Relaxed crystal structures

AgPb2Br5 (C2/c), relaxed in HSE06+D3:
{"group": "C2/c", "cell": {"a": 16.429, "b": 6.991, "c": 7.922, "beta": 96.19}, "sites": [["Ag", "4c", 0.25, 0.25, 0], ["Pb", "8f", 0.1041, 0.2317, 0.5655], ["Br", "4e", 0, 0.0764, 0.25], ["Br", "8f", 0.0867, 0.3818, 0.9228], ["Br", "8f", 0.221, 0.0884, 0.3178]]}

CsPb2Br5 (I4/mcm), relaxed in HSE06+D3:
{"group": "I4/mcm", "cell": {"a": 8.379, "c": 14.874}, "sites": [["Cs", "4a", 0, 0, 0.25], ["Pb", "8h", 0.1652, 0.6652, 0], ["Br", "4c", 0, 0, 0], ["Br", "16l", 0.1527, 0.6527, 0.3685]]}

CsSn2Br5 (I4/mcm), relaxed in HSE06+D3:
{"group": "I4/mcm", "cell": {"a": 8.325, "c": 15.086}, "sites": [["Cs", "4a", 0, 0, 0.25], ["Sn", "8h", 0.1772, 0.6772, 0], ["Br", "4c", 0, 0, 0], ["Br", "16l", 0.1574, 0.6574, 0.3704]]}

CsPb2Br5 (Cmmm), relaxed in HSE06+D3:
{"group": "Cmmm", "cell": {"a": 17.336, "b": 5.969, "c": 5.835}, "sites": [["Cs", "2c", 0.5, 0, 0.5], ["Pb", "4g", 0.1664, 0, 0], ["Br", "2a", 0, 0, 0], ["Br", "4g", 0.3476, 0, 0], ["Br", "4h", 0.1482, 0, 0.5]]}

CsGe2Br5 (Cm), relaxed in HSE06+D3:
{"group": "Cm", "cell": {"a": 5.626, "b": 16.44, "c": 5.657, "beta": 88.63}, "sites": [["Cs", "2a", 0.52, 0, 0.52], ["Ge", "4b", 0.0379, 0.1622, 0.0566], ["Br", "2a", 1.0119, 0, 0.999], ["Br", "4b", 0.0007, 0.341, 0.0233], ["Br", "4b", 0.0166, 0.1584, 0.4891]]}

TlPb2Br5 (I4/mcm), relaxed in HSE06+D3:
{"group": "I4/mcm", "cell": {"a": 8.34, "c": 14.24}, "sites": [["Tl", "4a", 0, 0, 0.25], ["Pb", "8h", 0.1631, 0.6631, 0], ["Br", "4c", 0, 0, 0], ["Br", "16l", 0.1531, 0.6531, 0.3628]]}

CsCd2Br5 (Cmmm), relaxed in HSE06+D3:
{"group": "Cmmm", "cell": {"a": 16.4, "b": 5.631, "c": 5.391}, "sites": [["Cs", "2c", 0.5, 0, 0.5], ["Cd", "4g", 0.1675, 0, 0], ["Br", "2a", 0, 0, 0], ["Br", "4g", 0.3337, 0, 0], ["Br", "4h", 0.1565, 0, 0.5]]}

CsGe2Br5 (P21/m), relaxed in HSE06+D3:
{"group": "P2_1/m", "cell": {"a": 5.865, "b": 15.347, "c": 5.867, "beta": 90.7}, "sites": [["Cs", "2e", 0.2939, 0.25, 0.4546], ["Ge", "4f", 0.7812, 0.4197, 0.0059], ["Br", "2e", 0.8622, 0.25, 0.9257], ["Br", "4f", 0.3618, 0.3938, -0.0445], ["Br", "4f", 0.7909, 0.4053, 0.4191]]}

Pb2InBr5 (I4/mcm), relaxed in HSE06+D3:
{"group": "I4/mcm", "cell": {"a": 8.337, "c": 14.098}, "sites": [["In", "4a", 0, 0, 0.25], ["Pb", "8h", 0.1629, 0.6629, 0], ["Br", "4c", 0, 0, 0], ["Br", "16l", 0.1532, 0.6532, 0.3615]]}
